Relaxed surfaces of NiCo2Ge3 (Pnma)

Miller indices refer to the conventional cell with roughly a = 5.3 Å, b = 9.9 Å, c = 5.9 Å. A slab's termination, or an adsorbate's site, needn't be the most stable one. Unless it was free, the lattice is the bulk crystal's, which may come from another functional.

A (031) slab (24 Co, 36 Ge and 12 Ni atoms), relaxed in r2SCAN:
72
Lattice="5.3056 0 0 0 20.4837 0 0 0 21.6948" pbc="T T F"
Ge 4.32 1.373 7.199
Ge 3.63 4.765 7.224
Ge 4.343 8.167 7.18
Ge 3.638 11.615 7.2
Ge 4.328 15.007 7.224
Ge 3.616 18.409 7.18
Co 2.654 2.768 7.909
Co 5.304 6.196 7.87
Ni 2.679 9.585 7.908
Co 5.305 13.01 7.91
Co 2.655 16.438 7.87
Ni 5.279 19.826 7.908
Co 5.251 3.329 8.117
Co 2.709 6.762 8.085
Ni 5.236 10.176 8.134
Co 2.707 13.571 8.117
Co 5.249 17.004 8.084
Ni 2.722 20.418 8.133
Ge 1.044 1.359 8.847
Ge 1.598 4.78 8.804
Ge 1.063 8.18 8.85
Ge 1.609 11.601 8.848
Ge 1.055 15.022 8.804
Ge 1.589 18.422 8.85
Ge 3.697 3.157 9.938
Ge 4.261 6.613 9.906
Ge 4.261 13.399 9.937
Ge 3.697 16.855 9.906
Ge 3.703 9.999 9.998
Ge 4.256 20.241 9.998
Co 2.65 1.236 10.739
Ni 0.024 4.613 10.725
Co 2.65 8.038 10.747
Co 0.003 11.477 10.739
Ni 2.629 14.855 10.725
Co 0.003 18.28 10.747
Co 5.303 1.712 10.948
Co 2.656 11.954 10.948
Ni 2.677 5.138 10.97
Co 5.303 8.515 10.956
Ni 5.282 15.38 10.969
Co 2.656 18.757 10.955
Ge 1.603 9.993 11.697
Ge 1.05 20.235 11.697
Ge 1.609 3.137 11.788
Ge 1.044 6.594 11.757
Ge 1.044 13.379 11.788
Ge 1.608 16.836 11.757
Ge 3.716 1.571 12.845
Ge 3.697 8.391 12.848
Ge 4.242 11.813 12.845
Ge 4.261 18.634 12.847
Ge 4.251 4.971 12.89
Ge 3.707 15.212 12.891
Co 0.057 2.988 13.61
Co 2.598 6.422 13.578
Ni 0.069 9.817 13.562
Co 2.596 13.23 13.611
Co 0.054 16.664 13.578
Ni 2.583 20.059 13.561
Ni 0.026 0.166 13.787
Co 2.651 3.555 13.824
Co 0.001 6.982 13.785
Ni 2.626 10.408 13.787
Co 0.002 13.796 13.824
Co 2.652 17.225 13.785
Ge 1.69 1.584 14.515
Ge 0.977 4.986 14.471
Ge 1.667 8.378 14.496
Ge 0.963 11.825 14.515
Ge 1.675 15.228 14.471
Ge 0.985 18.62 14.495

A (031) slab with H added as an adsorbate (24 Co, 36 Ge, 1 H and 12 Ni atoms, net moment 0.5 μB), relaxed in r2SCAN with the first 42 atoms held:
73
Lattice="5.3056 0 0 0 20.4837 0 0 0 21.6948" pbc="T T F"
Ge 4.32 1.373 5.949
Ge 4.343 8.167 5.93
Ge 3.638 11.615 5.95
Ge 3.616 18.409 5.93
Ge 3.63 4.765 5.974
Ge 4.328 15.007 5.974
Co 5.304 6.196 6.62
Co 2.655 16.438 6.62
Co 2.654 2.768 6.659
Ni 2.679 9.585 6.658
Co 5.305 13.01 6.66
Ni 5.279 19.826 6.658
Co 2.709 6.762 6.835
Co 5.249 17.004 6.834
Co 5.251 3.329 6.867
Ni 5.236 10.176 6.884
Co 2.707 13.571 6.867
Ni 2.722 20.418 6.883
Ge 1.044 1.359 7.597
Ge 1.598 4.78 7.554
Ge 1.063 8.18 7.6
Ge 1.609 11.601 7.598
Ge 1.055 15.022 7.554
Ge 1.589 18.422 7.6
Ge 3.697 3.157 8.688
Ge 4.261 6.613 8.656
Ge 3.703 9.999 8.748
Ge 4.261 13.399 8.687
Ge 3.697 16.855 8.656
Ge 4.256 20.241 8.748
Co 2.65 1.236 9.489
Ni 0.024 4.613 9.475
Co 2.65 8.038 9.497
Co 0.003 11.477 9.489
Ni 2.629 14.855 9.475
Co 0.003 18.28 9.497
Co 5.303 1.712 9.698
Ni 2.677 5.138 9.72
Co 5.303 8.515 9.706
Co 2.656 11.954 9.698
Ni 5.282 15.38 9.719
Co 2.656 18.757 9.705
Ge 1.046 20.237 10.45
Ge 1.603 3.142 10.543
Ge 1.041 6.586 10.494
Ge 1.606 9.989 10.457
Ge 1.603 16.842 10.507
Ge 1.049 13.387 10.564
Ge 3.72 1.578 11.6
Ge 4.254 4.974 11.642
Ge 3.698 8.409 11.6
Ge 4.23 11.803 11.576
Ge 3.709 15.24 11.612
Ge 4.25 18.648 11.601
Co 2.601 6.437 12.306
Ni 0.078 9.832 12.331
Co 0.039 16.695 12.326
Ni 2.577 20.07 12.322
Co 0.052 3 12.379
Ni 0.026 0.171 12.54
Co 0.005 6.998 12.516
Co 2.65 13.275 12.478
Co 2.637 17.226 12.522
Co 2.646 3.564 12.57
Ni 2.641 10.395 12.551
Co 5.274 13.768 12.646
Ge 0.982 5.002 13.229
Ge 0.997 11.829 13.244
Ge 1.633 15.25 13.2
Ge 1.689 1.593 13.263
Ge 1.672 8.373 13.269
Ge 0.985 18.623 13.255
H 3.89 13.522 13.508

A (031) slab with H added as an adsorbate (24 Co, 36 Ge, 1 H and 12 Ni atoms, net moment 1.2 μB), relaxed in r2SCAN with the first 42 atoms held:
73
Lattice="5.3056 0 0 0 20.4837 0 0 0 21.6948" pbc="T T F"
Ge 4.32 1.373 5.949
Ge 4.343 8.167 5.93
Ge 3.638 11.615 5.95
Ge 3.616 18.409 5.93
Ge 3.63 4.765 5.974
Ge 4.328 15.007 5.974
Co 5.304 6.196 6.62
Co 2.655 16.438 6.62
Co 2.654 2.768 6.659
Ni 2.679 9.585 6.658
Co 5.305 13.01 6.66
Ni 5.279 19.826 6.658
Co 2.709 6.762 6.835
Co 5.249 17.004 6.834
Co 5.251 3.329 6.867
Ni 5.236 10.176 6.884
Co 2.707 13.571 6.867
Ni 2.722 20.418 6.883
Ge 1.044 1.359 7.597
Ge 1.598 4.78 7.554
Ge 1.063 8.18 7.6
Ge 1.609 11.601 7.598
Ge 1.055 15.022 7.554
Ge 1.589 18.422 7.6
Ge 3.697 3.157 8.688
Ge 4.261 6.613 8.656
Ge 3.703 9.999 8.748
Ge 4.261 13.399 8.687
Ge 3.697 16.855 8.656
Ge 4.256 20.241 8.748
Co 2.65 1.236 9.489
Ni 0.024 4.613 9.475
Co 2.65 8.038 9.497
Co 0.003 11.477 9.489
Ni 2.629 14.855 9.475
Co 0.003 18.28 9.497
Co 5.303 1.712 9.698
Ni 2.677 5.138 9.72
Co 5.303 8.515 9.706
Co 2.656 11.954 9.698
Ni 5.282 15.38 9.719
Co 2.656 18.757 9.705
Ge 1.622 16.822 10.447
Ge 1.051 20.239 10.429
Ge 1.6 3.151 10.545
Ge 1.042 6.589 10.496
Ge 1.607 9.994 10.45
Ge 1.05 13.386 10.542
Ge 3.706 1.604 11.599
Ge 4.25 4.986 11.644
Ge 3.69 8.428 11.598
Ge 4.23 11.846 11.604
Ge 3.671 15.225 11.639
Ge 4.286 18.706 11.638
Co 0.034 16.687 12.239
Co 2.596 6.454 12.312
Ni 0.064 9.852 12.313
Ni 2.557 20.091 12.325
Co 0.053 3.012 12.383
Co 2.603 13.258 12.389
Ni 0.033 0.222 12.479
Co 0 7.015 12.515
Ni 2.614 10.436 12.541
Co 2.638 17.288 12.459
Co 2.643 3.577 12.574
Co 0.012 13.845 12.561
Ge 0.978 5.017 13.229
Ge 1.692 1.599 13.265
Ge 1.662 8.404 13.253
Ge 0.946 11.86 13.255
Ge 1.673 15.292 13.261
Ge 0.976 18.648 13.356
H 0.522 18.704 14.829

A (031) slab with H added as an adsorbate (24 Co, 36 Ge, 1 H and 12 Ni atoms), relaxed in r2SCAN with the first 42 atoms held:
73
Lattice="5.3056 0 0 0 20.4837 0 0 0 21.6948" pbc="T T F"
Ge 4.32 1.373 5.949
Ge 4.343 8.167 5.93
Ge 3.638 11.615 5.95
Ge 3.616 18.409 5.93
Ge 3.63 4.765 5.974
Ge 4.328 15.007 5.974
Co 5.304 6.196 6.62
Co 2.655 16.438 6.62
Co 2.654 2.768 6.659
Ni 2.679 9.585 6.658
Co 5.305 13.01 6.66
Ni 5.279 19.826 6.658
Co 2.709 6.762 6.835
Co 5.249 17.004 6.834
Co 5.251 3.329 6.867
Ni 5.236 10.176 6.884
Co 2.707 13.571 6.867
Ni 2.722 20.418 6.883
Ge 1.044 1.359 7.597
Ge 1.598 4.78 7.554
Ge 1.063 8.18 7.6
Ge 1.609 11.601 7.598
Ge 1.055 15.022 7.554
Ge 1.589 18.422 7.6
Ge 3.697 3.157 8.688
Ge 4.261 6.613 8.656
Ge 3.703 9.999 8.748
Ge 4.261 13.399 8.687
Ge 3.697 16.855 8.656
Ge 4.256 20.241 8.748
Co 2.65 1.236 9.489
Ni 0.024 4.613 9.475
Co 2.65 8.038 9.497
Co 0.003 11.477 9.489
Ni 2.629 14.855 9.475
Co 0.003 18.28 9.497
Co 5.303 1.712 9.698
Ni 2.677 5.138 9.72
Co 5.303 8.515 9.706
Co 2.656 11.954 9.698
Ni 5.282 15.38 9.719
Co 2.656 18.757 9.705
Ge 1.61 3.136 10.537
Ge 1.046 6.59 10.514
Ge 1.601 9.996 10.503
Ge 1.055 13.39 10.534
Ge 1.61 16.838 10.508
Ge 1.051 20.236 10.451
Ge 3.712 1.565 11.596
Ge 4.246 4.959 11.641
Ge 3.704 8.338 11.559
Ge 4.257 11.861 11.556
Ge 3.717 15.229 11.64
Ge 4.268 18.634 11.599
Co 2.595 6.414 12.346
Co 2.618 13.255 12.349
Co 0.065 16.664 12.328
Ni 2.586 20.054 12.315
Co 0.053 2.979 12.358
Ni 5.296 9.842 12.438
Ni 0.027 0.165 12.539
Co 0 6.962 12.541
Co 2.657 17.232 12.535
Co 2.646 3.549 12.572
Ni 2.701 10.386 12.634
Co 0.017 13.793 12.57
Ge 0.973 4.972 13.225
Ge 1.657 8.361 13.246
Ge 1.686 15.235 13.229
Ge 1.694 1.577 13.271
Ge 1.029 11.853 13.277
Ge 0.987 18.621 13.255
H 4.085 10.135 13.471

A (031) slab with H added as an adsorbate (24 Co, 36 Ge, 1 H and 12 Ni atoms, net moment 0.5 μB), relaxed in r2SCAN with the first 42 atoms held:
73
Lattice="5.3056 0 0 0 20.4837 0 0 0 21.6948" pbc="T T F"
Ge 4.32 1.373 5.949
Ge 4.343 8.167 5.93
Ge 3.638 11.615 5.95
Ge 3.616 18.409 5.93
Ge 3.63 4.765 5.974
Ge 4.328 15.007 5.974
Co 5.304 6.196 6.62
Co 2.655 16.438 6.62
Co 2.654 2.768 6.659
Ni 2.679 9.585 6.658
Co 5.305 13.01 6.66
Ni 5.279 19.826 6.658
Co 2.709 6.762 6.835
Co 5.249 17.004 6.834
Co 5.251 3.329 6.867
Ni 5.236 10.176 6.884
Co 2.707 13.571 6.867
Ni 2.722 20.418 6.883
Ge 1.044 1.359 7.597
Ge 1.598 4.78 7.554
Ge 1.063 8.18 7.6
Ge 1.609 11.601 7.598
Ge 1.055 15.022 7.554
Ge 1.589 18.422 7.6
Ge 3.697 3.157 8.688
Ge 4.261 6.613 8.656
Ge 3.703 9.999 8.748
Ge 4.261 13.399 8.687
Ge 3.697 16.855 8.656
Ge 4.256 20.241 8.748
Co 2.65 1.236 9.489
Ni 0.024 4.613 9.475
Co 2.65 8.038 9.497
Co 0.003 11.477 9.489
Ni 2.629 14.855 9.475
Co 0.003 18.28 9.497
Co 5.303 1.712 9.698
Ni 2.677 5.138 9.72
Co 5.303 8.515 9.706
Co 2.656 11.954 9.698
Ni 5.282 15.38 9.719
Co 2.656 18.757 9.705
Ge 1.048 20.235 10.446
Ge 1.608 3.141 10.531
Ge 1.038 6.59 10.488
Ge 1.609 10.002 10.467
Ge 1.605 16.83 10.505
Ge 1.069 13.384 10.579
Ge 4.246 11.852 11.531
Ge 3.722 1.587 11.597
Ge 4.246 5.011 11.648
Ge 3.678 8.464 11.602
Ge 3.681 15.193 11.649
Ge 4.259 18.634 11.602
Co 2.596 6.492 12.299
Ni 0.059 9.863 12.297
Co 0.052 16.649 12.323
Ni 2.584 20.072 12.31
Co 0.052 3.025 12.356
Ni 0.027 0.172 12.536
Co 0.005 7.045 12.503
Co 2.595 13.187 12.475
Co 2.65 17.217 12.53
Co 2.642 3.585 12.557
Ni 2.591 10.515 12.591
Co 5.3 13.818 12.604
Ge 1.688 1.606 13.248
Ge 0.982 5.039 13.21
Ge 0.986 18.62 13.242
Ge 1.66 8.445 13.278
Ge 1.673 15.236 13.298
Ge 0.735 11.82 13.47
H 2.774 11.888 13.505

A (031) slab with Cl added as an adsorbate (1 Cl, 24 Co, 36 Ge and 12 Ni atoms, net moment 1 μB), relaxed in r2SCAN with the first 42 atoms held:
73
Lattice="5.3056 0 0 0 20.4837 0 0 0 21.6948" pbc="T T F"
Ge 4.32 1.373 5.949
Ge 4.343 8.167 5.93
Ge 3.638 11.615 5.95
Ge 3.616 18.409 5.93
Ge 3.63 4.765 5.974
Ge 4.328 15.007 5.974
Co 5.304 6.196 6.62
Co 2.655 16.438 6.62
Co 2.654 2.768 6.659
Ni 2.679 9.585 6.658
Co 5.305 13.01 6.66
Ni 5.279 19.826 6.658
Co 2.709 6.762 6.835
Co 5.249 17.004 6.834
Co 5.251 3.329 6.867
Ni 5.236 10.176 6.884
Co 2.707 13.571 6.867
Ni 2.722 20.418 6.883
Ge 1.044 1.359 7.597
Ge 1.598 4.78 7.554
Ge 1.063 8.18 7.6
Ge 1.609 11.601 7.598
Ge 1.055 15.022 7.554
Ge 1.589 18.422 7.6
Ge 3.697 3.157 8.688
Ge 4.261 6.613 8.656
Ge 3.703 9.999 8.748
Ge 4.261 13.399 8.687
Ge 3.697 16.855 8.656
Ge 4.256 20.241 8.748
Co 2.65 1.236 9.489
Ni 0.024 4.613 9.475
Co 2.65 8.038 9.497
Co 0.003 11.477 9.489
Ni 2.629 14.855 9.475
Co 0.003 18.28 9.497
Co 5.303 1.712 9.698
Ni 2.677 5.138 9.72
Co 5.303 8.515 9.706
Co 2.656 11.954 9.698
Ni 5.282 15.38 9.719
Co 2.656 18.757 9.705
Ge 1.046 20.238 10.447
Ge 1.603 3.14 10.545
Ge 1.041 6.585 10.496
Ge 1.606 9.99 10.454
Ge 1.608 16.837 10.493
Ge 1.046 13.397 10.625
Ge 3.719 1.578 11.597
Ge 4.256 4.962 11.64
Ge 3.702 8.389 11.594
Ge 4.248 11.793 11.568
Ge 3.736 15.195 11.601
Ge 4.249 18.661 11.594
Co 2.604 6.421 12.304
Ni 0.083 9.806 12.33
Co 0.026 16.712 12.293
Ni 2.574 20.07 12.319
Co 0.053 2.992 12.383
Ni 0.025 0.169 12.54
Co 0.007 6.982 12.523
Ni 2.663 10.366 12.542
Co 2.685 13.231 12.539
Co 2.64 17.218 12.507
Co 2.648 3.556 12.572
Co 5.29 13.744 12.761
Ge 0.984 4.991 13.23
Ge 1.009 11.766 13.245
Ge 1.621 15.263 13.151
Ge 0.987 18.616 13.246
Ge 1.69 1.588 13.266
Ge 1.679 8.354 13.261
Cl 3.871 13.644 14.538

A (031) slab with Cl added as an adsorbate (1 Cl, 24 Co, 36 Ge and 12 Ni atoms, net moment 1.1 μB), relaxed in r2SCAN with the first 42 atoms held:
73
Lattice="5.3056 0 0 0 20.4837 0 0 0 21.6948" pbc="T T F"
Ge 4.32 1.373 5.949
Ge 4.343 8.167 5.93
Ge 3.638 11.615 5.95
Ge 3.616 18.409 5.93
Ge 3.63 4.765 5.974
Ge 4.328 15.007 5.974
Co 5.304 6.196 6.62
Co 2.655 16.438 6.62
Co 2.654 2.768 6.659
Ni 2.679 9.585 6.658
Co 5.305 13.01 6.66
Ni 5.279 19.826 6.658
Co 2.709 6.762 6.835
Co 5.249 17.004 6.834
Co 5.251 3.329 6.867
Ni 5.236 10.176 6.884
Co 2.707 13.571 6.867
Ni 2.722 20.418 6.883
Ge 1.044 1.359 7.597
Ge 1.598 4.78 7.554
Ge 1.063 8.18 7.6
Ge 1.609 11.601 7.598
Ge 1.055 15.022 7.554
Ge 1.589 18.422 7.6
Ge 3.697 3.157 8.688
Ge 4.261 6.613 8.656
Ge 3.703 9.999 8.748
Ge 4.261 13.399 8.687
Ge 3.697 16.855 8.656
Ge 4.256 20.241 8.748
Co 2.65 1.236 9.489
Ni 0.024 4.613 9.475
Co 2.65 8.038 9.497
Co 0.003 11.477 9.489
Ni 2.629 14.855 9.475
Co 0.003 18.28 9.497
Co 5.303 1.712 9.698
Ni 2.677 5.138 9.72
Co 5.303 8.515 9.706
Co 2.656 11.954 9.698
Ni 5.282 15.38 9.719
Co 2.656 18.757 9.705
Ge 1.048 20.241 10.431
Ge 1.6 3.15 10.545
Ge 1.042 6.589 10.496
Ge 1.607 9.993 10.451
Ge 1.051 13.384 10.545
Ge 1.622 16.822 10.452
Ge 3.717 1.6 11.597
Ge 4.251 4.984 11.642
Ge 3.69 8.422 11.598
Ge 4.231 11.835 11.604
Ge 3.679 15.207 11.64
Ge 4.266 18.692 11.619
Co 2.597 6.448 12.312
Ni 0.065 9.842 12.316
Co 0.031 16.68 12.258
Ni 2.563 20.098 12.318
Co 0.054 3.011 12.385
Co 2.603 13.244 12.393
Ni 0.033 0.2 12.498
Co 0 7.009 12.516
Ni 2.617 10.425 12.544
Co 2.643 17.256 12.466
Co 2.645 3.576 12.576
Co 0.013 13.828 12.562
Ge 0.978 5.013 13.229
Ge 1.694 1.6 13.254
Ge 1.664 8.395 13.255
Ge 0.949 11.848 13.252
Ge 1.675 15.268 13.253
Ge 0.991 18.639 13.304
Cl 0.417 18.709 15.412

A (031) slab with Cl added as an adsorbate (1 Cl, 24 Co, 36 Ge and 12 Ni atoms, net moment 0.5 μB), relaxed in r2SCAN with the first 42 atoms held:
73
Lattice="5.3056 0 0 0 20.4837 0 0 0 21.6948" pbc="T T F"
Ge 4.32 1.373 5.949
Ge 4.343 8.167 5.93
Ge 3.638 11.615 5.95
Ge 3.616 18.409 5.93
Ge 3.63 4.765 5.974
Ge 4.328 15.007 5.974
Co 5.304 6.196 6.62
Co 2.655 16.438 6.62
Co 2.654 2.768 6.659
Ni 2.679 9.585 6.658
Co 5.305 13.01 6.66
Ni 5.279 19.826 6.658
Co 2.709 6.762 6.835
Co 5.249 17.004 6.834
Co 5.251 3.329 6.867
Ni 5.236 10.176 6.884
Co 2.707 13.571 6.867
Ni 2.722 20.418 6.883
Ge 1.044 1.359 7.597
Ge 1.598 4.78 7.554
Ge 1.063 8.18 7.6
Ge 1.609 11.601 7.598
Ge 1.055 15.022 7.554
Ge 1.589 18.422 7.6
Ge 3.697 3.157 8.688
Ge 4.261 6.613 8.656
Ge 3.703 9.999 8.748
Ge 4.261 13.399 8.687
Ge 3.697 16.855 8.656
Ge 4.256 20.241 8.748
Co 2.65 1.236 9.489
Ni 0.024 4.613 9.475
Co 2.65 8.038 9.497
Co 0.003 11.477 9.489
Ni 2.629 14.855 9.475
Co 0.003 18.28 9.497
Co 5.303 1.712 9.698
Ni 2.677 5.138 9.72
Co 5.303 8.515 9.706
Co 2.656 11.954 9.698
Ni 5.282 15.38 9.719
Co 2.656 18.757 9.705
Ge 1.603 10 10.449
Ge 1.63 3.133 10.51
Ge 1.037 6.587 10.485
Ge 1.048 13.385 10.538
Ge 1.609 16.837 10.505
Ge 1.054 20.236 10.451
Ge 3.695 1.562 11.598
Ge 4.244 4.991 11.631
Ge 3.687 8.448 11.589
Ge 4.24 11.836 11.594
Ge 3.706 15.227 11.641
Ge 4.266 18.646 11.598
Co 0.052 2.992 12.324
Co 2.583 6.463 12.281
Ni 0.068 9.847 12.327
Co 0.054 16.678 12.326
Ni 2.583 20.057 12.314
Co 2.597 13.25 12.369
Ni 0.037 0.192 12.531
Co 5.267 7.031 12.542
Ni 2.621 10.441 12.535
Co 2.651 17.241 12.531
Co 2.662 3.536 12.551
Co 0.003 13.818 12.564
Ge 1.033 4.984 13.196
Ge 1.681 8.407 13.246
Ge 1.673 15.244 13.221
Ge 1.711 1.585 13.314
Ge 0.959 11.855 13.258
Ge 0.983 18.633 13.255
Cl 5.245 5.823 14.989
